Relaxed structures: Fm-3m Al(111) on Pnma Co2Si(100)

15 cells of Al(111) on 4 of Co2Si(100), with [31-4] along [021]; the film is strained by +0.1% and −0.7% in the plane and +0.4% along its normal. The learned potential PET-MAD placed the film on the substrate, for up to three pairs of terminations. DFT then relaxed up to 6 Å on each side of the interface, with the rest of the substrate held and the rest of the film rigid, and the same atoms of each slab alone.

The interface (Al90Co80Si40), relaxed in r2SCAN+rVV10:
210
Lattice="7.3186 6.9824 0 -7.3186 6.9824 0 0 0 38.4" pbc="T T F"
Co -6.405 7.46 7.138
Co -2.746 7.46 7.138
Co 0.914 7.46 7.138
Co 4.573 7.46 7.138
Si -2.743 2.716 7.265
Si 0.916 2.716 7.265
Si -2.743 9.698 7.265
Si 0.916 9.698 7.265
Si -4.576 6.288 7.725
Si -0.916 6.288 7.725
Si 2.743 6.288 7.725
Si 6.402 6.288 7.725
Co -0.913 3.939 7.873
Co 2.746 3.938 7.873
Co -0.913 10.921 7.873
Co 2.746 10.921 7.873
Co -0.915 1.61 8.375
Co -4.575 8.593 8.375
Co -0.916 8.593 8.375
Co 2.744 8.593 8.375
Co -2.745 5.402 8.72
Co 0.914 5.402 8.72
Co 4.573 5.402 8.72
Co 0.914 12.384 8.72
Co -2.745 3.042 9.487
Co 0.914 3.042 9.487
Si -6.403 7.686 9.48
Si -2.744 7.686 9.48
Si 0.915 7.686 9.48
Si 4.574 7.686 9.48
Co -2.745 10.024 9.487
Co 0.914 10.024 9.487
Si -0.914 4.23 10.086
Si 2.745 4.23 10.086
Co -4.575 6.541 10.125
Co -0.916 6.541 10.125
Co 2.743 6.541 10.125
Co 6.402 6.541 10.125
Si -0.914 11.212 10.086
Si 2.745 11.212 10.086
Co -0.915 1.945 10.796
Co -4.574 8.927 10.796
Co -0.915 8.927 10.796
Co 2.745 8.927 10.796
Co -2.745 5.035 11.156
Co 0.915 5.035 11.156
Co 4.574 5.035 11.156
Co 0.915 12.017 11.156
Co -6.404 7.429 11.775
Co -2.745 7.429 11.775
Co 0.914 7.428 11.775
Co 4.573 7.429 11.775
Si -2.744 2.755 11.925
Si 0.916 2.755 11.925
Si -2.744 9.737 11.925
Si 0.916 9.737 11.925
Si -4.574 6.244 12.407
Si -0.915 6.244 12.407
Si 2.744 6.244 12.407
Si 6.404 6.244 12.407
Co -0.915 3.944 12.534
Co 2.744 3.944 12.534
Co -0.915 10.926 12.534
Co 2.744 10.926 12.534
Co -0.915 1.531 13.184
Co -4.574 8.499 13.156
Co -0.904 8.49 13.165
Co 2.736 8.496 13.171
Co -2.744 5.432 13.585
Co 0.915 5.456 13.556
Co 4.563 5.456 13.555
Co 0.926 12.434 13.554
Co -2.745 3.045 14.172
Co 0.909 3.036 14.191
Co -2.739 10.026 14.186
Co 0.927 10.023 14.177
Si -6.392 7.721 14.301
Si -2.737 7.71 14.263
Si 0.91 7.708 14.345
Si 4.564 7.742 14.318
Si -0.934 4.194 14.845
Si 2.749 4.235 14.807
Co 6.393 6.555 14.846
Si -0.913 11.208 14.817
Si 2.758 11.219 14.835
Co -4.55 6.517 14.932
Co -0.934 6.49 14.947
Co 2.749 6.537 14.938
Co -4.549 8.949 15.526
Co -0.929 8.913 15.549
Co 2.816 8.987 15.563
Co -0.969 1.995 15.657
Co 0.91 4.978 15.924
Co 4.586 5.032 15.947
Co 0.898 12.03 15.95
Co -2.737 4.959 16.092
Co -6.368 7.417 16.513
Co -2.736 7.393 16.503
Si 0.926 9.71 16.504
Si 0.954 2.717 16.645
Co 0.875 7.382 16.6
Co 4.572 7.492 16.6
Si -2.734 9.698 16.731
Si 6.37 6.211 17.016
Si -2.767 2.775 17.113
Si -0.967 6.131 17.232
Si -4.605 6.23 17.228
Si 2.808 6.261 17.208
Co 2.786 3.95 17.33
Co -0.886 10.827 17.268
Co -0.822 3.832 17.489
Co 2.608 10.998 17.455
Co -4.531 8.503 17.877
Co 2.612 8.603 17.913
Co -0.936 8.43 17.967
Co -0.671 1.322 18.145
Co 1.001 5.396 18.226
Co 4.743 5.369 18.399
Co 0.556 12.529 18.471
Co -2.734 4.845 18.769
Al 0.871 10.064 18.914
Al -2.891 7.208 18.998
Al 4.3 7.605 19.027
Al 1.153 3.2 19.118
Al 1.125 7.427 19.259
Al -3.302 9.906 19.302
Al -5.9 7.63 19.48
Al -4.891 5.268 19.746
Al 2.825 5.287 19.75
Al -1.42 2.854 19.768
Al -0.631 5.42 19.775
Al 3.307 9.881 19.793
Al -1.114 11.208 19.889
Al 6.397 6.739 19.98
Al -1.046 8.519 20.244
Al -2.743 5.289 21.322
Al 2.134 2.587 21.762
Al 2.108 8.134 22.015
Al -0.295 3.928 22.104
Al -5.135 6.736 22.1
Al 4.525 6.74 22.076
Al -2.805 10.896 22.084
Al 2.19 10.911 22.134
Al -0.254 1.181 22.17
Al -0.317 6.753 22.17
Al -2.803 8.078 22.156
Al 4.582 9.505 22.185
Al 2.119 5.359 22.28
Al -0.24 9.672 22.303
Al -0.335 12.378 22.261
Al 0.502 2.575 24.505
Al -1.938 3.972 24.505
Al 2.941 3.972 24.505
Al -4.377 5.368 24.505
Al 0.502 5.368 24.505
Al 5.381 5.368 24.505
Al -6.817 6.765 24.505
Al -1.938 6.765 24.505
Al 2.941 6.765 24.505
Al -4.377 8.161 24.505
Al 0.502 8.161 24.505
Al 5.381 8.161 24.505
Al -1.938 9.558 24.505
Al 2.941 9.558 24.505
Al 0.502 10.954 24.505
Al -1.124 2.575 26.811
Al -3.564 3.972 26.811
Al 1.315 3.972 26.811
Al -1.124 5.368 26.811
Al 3.755 5.368 26.811
Al -3.564 6.765 26.811
Al 1.315 6.765 26.811
Al 6.194 6.765 26.811
Al -6.003 8.161 26.811
Al -1.124 8.161 26.811
Al 3.755 8.161 26.811
Al -3.564 9.558 26.811
Al 1.315 9.558 26.811
Al -1.124 10.954 26.811
Al 1.315 12.351 26.811
Al -0.304 1.177 29.112
Al 2.135 2.574 29.112
Al -0.304 3.97 29.112
Al -2.744 5.366 29.112
Al 2.135 5.366 29.112
Al -5.183 6.763 29.112
Al -0.304 6.763 29.112
Al 4.575 6.763 29.112
Al -2.744 8.159 29.112
Al 2.135 8.159 29.112
Al -0.304 9.556 29.112
Al 4.575 9.556 29.112
Al -2.744 10.952 29.112
Al 2.135 10.952 29.112
Al -0.304 12.349 29.112
Al 0.509 2.577 31.435
Al -1.931 3.974 31.435
Al 2.948 3.974 31.435
Al -4.37 5.37 31.435
Al 0.509 5.37 31.435
Al 5.388 5.37 31.435
Al -6.81 6.767 31.435
Al -1.931 6.767 31.435
Al 2.948 6.767 31.435
Al -4.37 8.163 31.435
Al 0.509 8.163 31.435
Al 5.388 8.163 31.435
Al -1.931 9.559 31.435
Al 2.948 9.559 31.435
Al 0.509 10.956 31.435

The strained slab of Fm-3m Al(111) alone (Al90), relaxed in r2SCAN+rVV10:
90
Lattice="7.3186 6.9824 0 -7.3186 6.9824 0 0 0 25.6" pbc="T T F"
Al -1.087 2.585 7.018
Al -3.527 3.982 7.018
Al 1.352 3.982 7.018
Al -1.087 5.378 7.018
Al 3.792 5.378 7.018
Al -3.527 6.775 7.018
Al 1.352 6.775 7.018
Al 6.231 6.775 7.018
Al -5.966 8.171 7.018
Al -1.087 8.171 7.018
Al 3.792 8.171 7.018
Al -3.527 9.568 7.018
Al 1.352 9.568 7.018
Al -1.087 10.964 7.018
Al 1.352 12.361 7.018
Al -0.266 1.19 9.362
Al -2.705 2.587 9.362
Al 2.174 2.587 9.362
Al -0.266 3.983 9.362
Al -2.705 5.38 9.362
Al 2.174 5.38 9.362
Al -5.145 6.776 9.362
Al -0.266 6.776 9.362
Al 4.613 6.776 9.362
Al -2.705 8.173 9.362
Al 2.174 8.173 9.362
Al -0.266 9.569 9.362
Al -2.705 10.966 9.362
Al 2.174 10.966 9.362
Al -0.266 12.362 9.362
Al 0.548 2.589 11.647
Al -1.891 3.986 11.647
Al 2.988 3.986 11.647
Al -4.33 5.382 11.647
Al 0.549 5.382 11.647
Al 5.428 5.382 11.647
Al -6.77 6.779 11.647
Al -1.891 6.779 11.647
Al 2.988 6.779 11.647
Al -4.33 8.175 11.647
Al 0.549 8.175 11.647
Al 5.428 8.175 11.647
Al -1.891 9.572 11.647
Al 2.988 9.572 11.647
Al 0.549 10.968 11.647
Al -1.078 2.589 13.952
Al -3.517 3.986 13.952
Al 1.362 3.986 13.952
Al -1.078 5.382 13.952
Al 3.801 5.382 13.952
Al -3.517 6.779 13.952
Al 1.362 6.779 13.952
Al 6.241 6.779 13.952
Al -5.957 8.175 13.952
Al -1.078 8.175 13.952
Al 3.801 8.175 13.952
Al -3.517 9.572 13.952
Al 1.362 9.572 13.952
Al -1.078 10.968 13.952
Al 1.362 12.365 13.952
Al -0.258 1.191 16.253
Al -2.697 2.588 16.253
Al 2.182 2.588 16.253
Al -0.258 3.984 16.253
Al -2.697 5.381 16.253
Al 2.182 5.381 16.253
Al -5.137 6.777 16.253
Al -0.258 6.777 16.253
Al 4.622 6.777 16.253
Al -2.697 8.174 16.253
Al 2.182 8.174 16.253
Al -0.258 9.57 16.253
Al -2.697 10.966 16.253
Al 2.182 10.966 16.253
Al -0.258 12.363 16.253
Al 0.555 2.591 18.576
Al -1.884 3.988 18.576
Al 2.995 3.988 18.576
Al -4.324 5.384 18.576
Al 0.555 5.384 18.576
Al 5.434 5.384 18.576
Al -6.763 6.781 18.576
Al -1.884 6.781 18.576
Al 2.995 6.781 18.576
Al -4.324 8.177 18.576
Al 0.555 8.177 18.576
Al 5.434 8.177 18.576
Al -1.884 9.574 18.576
Al 2.995 9.574 18.576
Al 0.555 10.97 18.576

The interface (Al90Co80Si40), relaxed in r2SCAN+rVV10:
210
Lattice="7.3186 6.9824 0 -7.3186 6.9824 0 0 0 38.4" pbc="T T F"
Co -2.742 5.004 7.01
Co 0.917 5.004 7.01
Co 4.577 5.004 7.01
Co 0.917 11.986 7.01
Si -2.744 2.738 7.588
Si 0.915 2.738 7.588
Co -6.402 7.441 7.582
Co -2.743 7.441 7.582
Co 0.916 7.441 7.582
Co 4.575 7.441 7.582
Si -2.744 9.72 7.588
Si 0.916 9.72 7.588
Si -4.572 6.22 7.923
Si -0.913 6.22 7.923
Si 2.746 6.22 7.923
Si 6.405 6.22 7.923
Co -0.914 3.953 8.275
Co 2.745 3.953 8.275
Co -0.914 10.935 8.275
Co 2.745 10.935 8.275
Co -0.914 1.607 8.758
Co -4.573 8.589 8.758
Co -0.914 8.589 8.758
Co 2.745 8.589 8.758
Co -2.744 5.461 9.222
Co 0.916 5.461 9.222
Co 4.575 5.461 9.222
Co 0.915 12.443 9.222
Co -2.745 3.063 9.876
Co 0.914 3.063 9.876
Si -6.402 7.739 9.934
Si -2.743 7.739 9.934
Si 0.916 7.739 9.934
Si 4.575 7.739 9.934
Co -2.745 10.045 9.876
Co 0.914 10.045 9.876
Si -0.914 4.227 10.513
Si 2.745 4.227 10.513
Co -4.574 6.537 10.542
Co -0.915 6.537 10.542
Co 2.744 6.537 10.542
Co 6.404 6.537 10.542
Si -0.914 11.209 10.513
Si 2.745 11.209 10.513
Co -0.915 1.944 11.201
Co -4.575 8.927 11.201
Co -0.915 8.927 11.201
Co 2.744 8.927 11.201
Co -2.744 5.034 11.595
Co 0.915 5.034 11.595
Co 4.574 5.034 11.595
Co 0.915 12.017 11.595
Co -6.404 7.435 12.208
Co -2.744 7.435 12.208
Co 0.915 7.435 12.208
Co 4.574 7.435 12.208
Si -2.744 2.753 12.335
Si 0.915 2.753 12.335
Si -2.744 9.735 12.335
Si 0.915 9.735 12.335
Si -4.574 6.244 12.827
Si -0.915 6.244 12.827
Si 2.744 6.244 12.827
Si 6.404 6.244 12.827
Co -0.917 3.944 12.968
Co 2.747 3.946 12.962
Co -0.916 10.927 12.964
Co 2.746 10.924 12.962
Co -0.914 1.54 13.595
Co -4.566 8.515 13.578
Co -0.92 8.514 13.582
Co 2.743 8.521 13.602
Co -2.743 5.425 13.996
Co 0.906 5.441 13.983
Co 4.574 5.464 13.96
Co 0.924 12.419 13.982
Co -2.744 3.02 14.623
Co 0.906 3.038 14.599
Co -2.742 10.04 14.604
Co 0.921 10.016 14.6
Si -6.376 7.733 14.693
Si -2.745 7.724 14.693
Si 0.888 7.732 14.708
Si 4.575 7.739 14.748
Si 2.724 4.241 15.241
Si -0.89 11.22 15.246
Si 2.759 11.174 15.247
Si -0.932 4.196 15.264
Co -4.562 6.501 15.318
Co -0.928 6.506 15.323
Co 2.725 6.564 15.258
Co 6.424 6.562 15.254
Co -4.583 8.988 15.972
Co -0.902 8.979 15.987
Co -0.897 1.987 16.06
Co 2.723 8.976 16.084
Co 4.576 5.025 16.336
Co 0.883 4.962 16.418
Co 0.963 11.939 16.419
Co -2.758 4.915 16.484
Co -6.288 7.42 16.908
Co -2.756 7.356 16.895
Co 0.805 7.411 16.929
Co 4.576 7.359 16.981
Si -2.744 9.738 17.059
Si 0.967 2.662 17.396
Si 2.628 6.153 17.395
Si 0.873 9.63 17.413
Si 4.568 9.591 17.38
Si -0.783 13.132 17.391
Si -4.553 6.144 17.568
Si -0.959 6.153 17.565
Co -0.95 10.932 17.813
Co -0.884 3.853 17.93
Co 2.794 3.966 17.852
Co 2.703 10.843 18.002
Co -0.814 1.182 18.378
Co 2.656 8.143 18.439
Co -4.342 8.511 18.356
Co -1.158 8.475 18.378
Al 4.589 5.239 18.742
Al -2.72 4.476 19.254
Al -2.798 7.097 19.618
Al -6.037 7.734 19.57
Al 0.558 7.783 19.644
Al -2.747 9.715 19.717
Al 4.608 7.807 19.756
Al -0.145 5.172 19.874
Al -0.189 10.36 19.935
Al 1.999 3.354 19.962
Al -5.276 5.197 19.978
Al 2.457 6.113 19.984
Al -0.602 13.092 19.997
Al -0.686 2.639 20.093
Al 2.517 9.617 20.135
Al -1.932 5.16 22.015
Al 0.523 6.515 22.223
Al -4.372 6.584 22.168
Al -1.906 7.921 22.222
Al -1.915 10.694 22.165
Al 0.49 0.932 22.267
Al -2.013 2.33 22.32
Al 0.489 3.719 22.275
Al 2.975 5.051 22.325
Al 5.35 6.495 22.275
Al 2.973 7.869 22.294
Al -4.338 9.299 22.298
Al 0.584 9.251 22.253
Al 0.476 12.068 22.305
Al 2.984 10.814 22.361
Al 1.318 2.324 24.617
Al -1.122 3.72 24.617
Al 3.757 3.72 24.617
Al -3.561 5.117 24.617
Al 1.318 5.117 24.617
Al -6.001 6.513 24.617
Al -1.122 6.513 24.617
Al 3.757 6.513 24.617
Al -3.561 7.91 24.617
Al 1.318 7.91 24.617
Al 6.197 7.91 24.617
Al -1.122 9.306 24.617
Al 3.757 9.306 24.617
Al 1.318 10.703 24.617
Al -1.122 12.099 24.617
Al -0.309 2.324 26.922
Al -2.748 3.72 26.922
Al 2.131 3.72 26.922
Al -5.188 5.117 26.922
Al -0.309 5.117 26.922
Al 4.57 5.117 26.922
Al -2.748 6.513 26.922
Al 2.131 6.513 26.922
Al -5.188 7.91 26.922
Al -0.309 7.91 26.922
Al 4.57 7.91 26.922
Al -2.748 9.306 26.922
Al 2.131 9.306 26.922
Al -0.309 10.703 26.922
Al -0.309 13.496 26.922
Al 0.512 0.926 29.223
Al -1.928 2.322 29.223
Al 0.512 3.719 29.223
Al -1.928 5.115 29.223
Al 2.951 5.115 29.223
Al -4.367 6.512 29.223
Al 0.512 6.512 29.223
Al 5.391 6.512 29.223
Al -1.928 7.908 29.223
Al 2.951 7.908 29.223
Al -4.367 9.305 29.223
Al 0.512 9.305 29.223
Al -1.928 10.701 29.223
Al 2.951 10.701 29.223
Al 0.512 12.098 29.223
Al 1.325 2.326 31.546
Al -1.115 3.722 31.546
Al 3.764 3.722 31.546
Al -3.554 5.119 31.546
Al 1.325 5.119 31.546
Al -5.994 6.515 31.546
Al -1.115 6.515 31.546
Al 3.764 6.515 31.546
Al -3.554 7.912 31.546
Al 1.325 7.912 31.546
Al 6.204 7.912 31.546
Al -1.115 9.308 31.546
Al 3.764 9.308 31.546
Al 1.325 10.705 31.546
Al -1.115 12.101 31.546

The interface (Al90Co80Si40), relaxed in r2SCAN+rVV10:
210
Lattice="7.3186 6.9824 0 -7.3186 6.9824 0 0 0 38.4" pbc="T T F"
Co -0.908 1.783 6.957
Co -4.568 8.766 6.957
Co -0.908 8.765 6.957
Co 2.751 8.766 6.957
Co -2.738 5.115 7.278
Co 0.921 5.115 7.278
Co 4.58 5.115 7.278
Co 0.921 12.098 7.278
Si -2.74 2.857 7.811
Si 0.919 2.857 7.811
Si -2.74 9.839 7.811
Si 0.919 9.839 7.811
Co -6.402 7.501 8.03
Co -2.743 7.501 8.03
Co 0.916 7.501 8.03
Co 4.576 7.501 8.03
Si -4.572 6.232 8.15
Si -0.913 6.232 8.15
Si 2.746 6.232 8.15
Si 6.406 6.232 8.15
Co -0.912 3.977 8.569
Co 2.748 3.977 8.569
Co -0.912 10.959 8.569
Co 2.748 10.959 8.569
Co -0.913 1.551 9.237
Co -4.573 8.533 9.237
Co -0.913 8.533 9.237
Co 2.746 8.533 9.237
Co -2.747 5.492 9.561
Co 0.912 5.492 9.561
Co 4.571 5.492 9.561
Co 0.912 12.474 9.561
Co -2.745 3.064 10.173
Co 0.914 3.064 10.173
Co -2.745 10.046 10.173
Co 0.914 10.046 10.173
Si -6.403 7.742 10.375
Si -2.744 7.742 10.375
Si 0.916 7.742 10.375
Si 4.575 7.742 10.375
Si -0.915 4.223 10.834
Si 2.745 4.223 10.834
Si -0.915 11.206 10.834
Si 2.745 11.206 10.834
Co -4.575 6.527 10.939
Co -0.916 6.527 10.939
Co 2.743 6.527 10.939
Co 6.402 6.527 10.939
Co -0.916 1.975 11.597
Co -4.575 8.957 11.597
Co -0.916 8.957 11.597
Co 2.744 8.957 11.597
Co -2.746 5.023 11.954
Co 0.913 5.023 11.954
Co 4.572 5.023 11.954
Co 0.913 12.005 11.954
Co -6.404 7.435 12.595
Co -2.744 7.435 12.595
Co 0.915 7.435 12.595
Co 4.574 7.435 12.595
Si -2.744 2.753 12.722
Si 0.915 2.753 12.722
Si -2.744 9.735 12.722
Si 0.915 9.735 12.722
Si -4.58 6.249 13.199
Si -0.917 6.238 13.185
Si 2.75 6.245 13.194
Si 6.405 6.251 13.204
Co -0.915 3.938 13.332
Co 2.746 3.946 13.345
Co -0.915 10.937 13.349
Co 2.742 10.929 13.347
Co -0.913 1.503 14.006
Co -4.594 8.496 13.99
Co -0.918 8.519 13.966
Co 2.767 8.501 13.984
Co -2.756 5.465 14.335
Co 0.921 5.46 14.33
Co 4.578 5.483 14.358
Co 0.917 12.468 14.364
Co -2.737 3.047 14.996
Co 0.911 3.046 14.997
Co -2.743 10.043 14.989
Co 0.914 10.045 14.991
Si -2.759 7.745 15.123
Si 0.925 7.748 15.101
Si -6.405 7.737 15.248
Si 4.581 7.74 15.241
Si -0.913 4.244 15.588
Si 2.752 4.223 15.618
Co -0.915 6.553 15.606
Si -0.913 11.232 15.629
Si 2.74 11.207 15.623
Co -4.572 6.535 15.727
Co 2.74 6.537 15.687
Co 6.405 6.538 15.736
Co -0.911 1.98 16.424
Co -4.583 8.934 16.408
Co 2.761 8.922 16.396
Co -0.915 8.964 16.37
Co -2.737 5.033 16.737
Co 0.921 5.035 16.741
Co 4.574 5.04 16.782
Co 0.915 12.019 16.79
Si -2.728 2.84 17.385
Si 0.919 2.836 17.373
Co -2.723 7.411 17.415
Co 0.878 7.434 17.387
Si -2.758 9.776 17.368
Si 0.933 9.771 17.376
Si -0.902 6.098 17.739
Co -6.385 7.426 17.694
Co 4.55 7.416 17.667
Si -4.504 6.092 17.923
Si 2.652 6.136 17.86
Si -0.919 12.998 17.923
Co 2.756 3.869 18.201
Co 2.757 10.8 18.172
Co -0.879 3.947 18.257
Co -0.912 10.767 18.29
Al -0.917 1.428 18.805
Al -0.947 8.448 18.813
Al 1.819 2.034 19.643
Al 3.598 8.923 19.589
Al 1.154 4.672 19.686
Al 4.104 6.234 19.87
Al -6.11 6.403 19.925
Al 1.273 7.414 19.877
Al -3.304 7.478 19.884
Al -2.994 10.29 19.902
Al 1.135 10.324 19.908
Al -3.66 4.727 20.111
Al -1.124 5.944 20.239
Al -0.95 11.888 20.333
Al -1.255 3.308 20.443
Al 2.121 3.388 22.229
Al 2.128 6.136 22.192
Al -5.151 7.606 22.226
Al 2.083 8.918 22.204
Al 4.551 4.786 22.312
Al -0.316 7.57 22.308
Al 4.573 7.608 22.273
Al -2.716 8.952 22.281
Al 2.066 11.774 22.31
Al -0.267 1.942 22.413
Al -2.891 3.371 22.434
Al -2.785 6.186 22.378
Al -0.304 10.324 22.415
Al -0.281 13.244 22.416
Al -0.281 4.748 22.473
Al 0.487 0.582 24.689
Al -1.952 1.978 24.689
Al 0.487 3.375 24.689
Al -1.952 4.771 24.689
Al 2.927 4.771 24.689
Al -4.392 6.168 24.689
Al 0.487 6.168 24.689
Al 5.366 6.168 24.689
Al -1.952 7.564 24.689
Al 2.927 7.564 24.689
Al -4.392 8.961 24.689
Al 0.487 8.96 24.689
Al -1.952 10.357 24.689
Al 2.927 10.357 24.689
Al 0.487 11.754 24.689
Al 1.301 1.978 26.994
Al -1.139 3.375 26.994
Al -3.578 4.771 26.994
Al 1.301 4.771 26.994
Al -6.018 6.168 26.994
Al -1.139 6.168 26.994
Al 3.74 6.168 26.994
Al -3.578 7.564 26.994
Al 1.301 7.564 26.994
Al 6.18 7.564 26.994
Al -1.139 8.961 26.994
Al 3.74 8.96 26.994
Al -3.578 10.357 26.994
Al 1.301 10.357 26.994
Al -1.139 11.754 26.994
Al -0.319 1.976 29.296
Al -2.758 3.373 29.296
Al 2.121 3.373 29.296
Al -0.319 4.769 29.296
Al 4.56 4.769 29.296
Al -2.758 6.166 29.296
Al 2.121 6.166 29.296
Al -5.198 7.562 29.296
Al -0.319 7.562 29.296
Al 4.56 7.562 29.296
Al -2.758 8.959 29.296
Al 2.121 8.959 29.296
Al -0.319 10.355 29.296
Al 2.121 11.752 29.296
Al -0.319 13.148 29.296
Al 0.494 0.584 31.619
Al -1.945 1.98 31.619
Al 0.494 3.377 31.619
Al -1.945 4.773 31.619
Al 2.934 4.773 31.619
Al -4.385 6.169 31.619
Al 0.494 6.169 31.619
Al 5.373 6.169 31.619
Al -1.945 7.566 31.619
Al 2.934 7.566 31.619
Al -4.385 8.962 31.619
Al 0.494 8.962 31.619
Al -1.945 10.359 31.619
Al 2.934 10.359 31.619
Al 0.494 11.755 31.619
